Relaxed structures: P63/mmc Ti(0001) on F-43m AlSb(111)A

9 cells of Ti(0001) on 4 of AlSb(111)A, with [2-1-10] along [10-1]; the film is strained by −0.8% and −0.8% in the plane and +0.6% along its normal. The learned potential PET-MAD placed the film on the substrate, for up to three pairs of terminations. DFT then relaxed up to 6 Å on each side of the interface, with the rest of the substrate held and the rest of the film rigid, and the same atoms of each slab alone.

The interface (Al28Sb28Ti45), relaxed in r2SCAN+rVV10:
101
Lattice="8.7189 0 0 -4.3594 7.5508 0 0 0 48" pbc="T T F"
Sb 4.359 2.458 7.026
Sb -2.126 6.327 7.031
Sb 2.126 6.329 7.034
Al 4.357 0.007 8.194
Al 2.756 4.11 8.266
Al 5.966 4.109 8.268
Al 4.362 6.901 8.267
Sb 0.003 0.021 10.856
Sb 4.361 0.006 10.874
Sb -2.167 3.775 10.857
Sb 2.175 3.778 10.857
Al 2.193 1.262 11.744
Al 6.529 1.259 11.743
Al 0.002 5.053 11.743
Al 4.364 5.043 11.754
Sb 2.18 1.258 14.423
Sb 6.539 1.258 14.423
Sb 0 5.034 14.423
Sb 4.359 5.034 14.423
Al 0 2.517 15.312
Al 4.359 2.517 15.312
Al -2.18 6.292 15.312
Al 2.18 6.292 15.312
Sb 0 2.517 17.982
Sb 4.359 2.517 17.982
Sb -2.18 6.292 17.982
Sb 2.18 6.292 17.982
Al 0 0 18.872
Al 4.359 0 18.872
Al -2.18 3.775 18.872
Al 2.18 3.775 18.872
Sb 0 0 21.542
Sb 4.359 0 21.542
Sb -2.18 3.775 21.542
Sb 2.18 3.775 21.542
Al 2.18 1.258 22.431
Al 6.539 1.258 22.431
Al 0 5.034 22.431
Al 4.359 5.034 22.431
Sb 2.18 1.258 25.101
Sb 6.539 1.258 25.101
Sb 0 5.034 25.101
Sb 4.359 5.034 25.101
Al 4.359 2.499 25.944
Al -2.168 6.303 25.933
Al 2.165 6.303 25.936
Al 0 2.515 26.057
Sb 4.326 2.514 28.587
Sb -2.133 6.335 28.573
Sb 2.08 6.359 28.577
Sb -0.013 2.504 28.791
Al 2.21 3.846 29.694
Al 6.455 3.825 29.691
Al 4.335 7.44 29.707
Al 4.321 0.049 29.87
Sb 4.332 5.022 31.23
Ti 7.083 1.537 31.448
Ti 1.59 1.555 31.435
Ti -0.028 4.462 31.47
Ti -1.969 6.459 31.468
Ti 1.905 6.463 31.486
Ti 4.333 2.193 31.57
Ti 2.259 3.785 32.381
Ti 6.415 3.774 32.365
Ti 4.34 7.431 32.423
Ti 4.332 0.042 33.507
Ti -0.023 2.653 33.765
Ti 4.333 5.22 34.079
Ti 1.671 0.374 34.16
Ti 6.985 0.398 34.159
Ti -1.441 5.285 34.216
Ti 1.372 5.283 34.234
Ti 2.871 2.72 34.451
Ti 5.781 2.747 34.454
Ti 1.41 2.003 36.488
Ti 4.316 2.003 36.488
Ti 7.222 2.003 36.488
Ti -0.044 4.52 36.488
Ti 2.863 4.52 36.488
Ti 5.769 4.52 36.488
Ti -1.497 7.037 36.488
Ti 1.41 7.037 36.488
Ti 4.316 7.037 36.488
Ti 1.409 0.325 38.864
Ti 4.315 0.325 38.864
Ti 7.222 0.325 38.864
Ti -0.044 2.842 38.864
Ti 2.862 2.842 38.864
Ti 5.769 2.842 38.864
Ti -1.497 5.359 38.864
Ti 1.409 5.359 38.864
Ti 4.315 5.359 38.864
Ti 1.4 2.005 41.043
Ti 4.306 2.005 41.043
Ti 7.212 2.005 41.043
Ti -0.054 4.522 41.043
Ti 2.853 4.522 41.043
Ti 5.759 4.522 41.043
Ti -1.507 7.039 41.043
Ti 1.4 7.039 41.043
Ti 4.306 7.039 41.043

The strained slab of P63/mmc Ti(0001) alone (Ti45), relaxed in r2SCAN+rVV10:
45
Lattice="8.7189 0 0 -4.3594 7.5508 0 0 0 22.4" pbc="T T F"
Ti 1.591 1.815 6.668
Ti 4.499 1.816 6.668
Ti 7.405 1.816 6.662
Ti 0.139 4.331 6.668
Ti 3.042 4.331 6.659
Ti 5.952 4.331 6.666
Ti -1.315 6.849 6.662
Ti 1.593 6.848 6.668
Ti 4.498 6.85 6.666
Ti 1.608 0.128 8.832
Ti 4.51 0.129 8.831
Ti 7.419 0.132 8.831
Ti 0.151 2.646 8.833
Ti 3.059 2.649 8.831
Ti 5.968 2.646 8.832
Ti -1.301 5.166 8.831
Ti 1.608 5.162 8.832
Ti 4.509 5.162 8.829
Ti 1.619 1.799 11.203
Ti 4.525 1.799 11.203
Ti 7.431 1.799 11.203
Ti 0.165 4.316 11.203
Ti 3.072 4.316 11.203
Ti 5.978 4.316 11.203
Ti -1.288 6.833 11.203
Ti 1.618 6.833 11.203
Ti 4.525 6.833 11.203
Ti 1.618 0.121 13.578
Ti 4.524 0.121 13.578
Ti 7.431 0.121 13.578
Ti 0.165 2.638 13.578
Ti 3.071 2.638 13.578
Ti 5.977 2.638 13.578
Ti -1.288 5.155 13.578
Ti 1.618 5.155 13.578
Ti 4.524 5.155 13.578
Ti 1.608 1.801 15.758
Ti 4.515 1.801 15.758
Ti 7.421 1.801 15.758
Ti 0.155 4.318 15.758
Ti 3.062 4.318 15.758
Ti 5.968 4.318 15.758
Ti -1.298 6.835 15.758
Ti 1.608 6.835 15.758
Ti 4.515 6.835 15.758
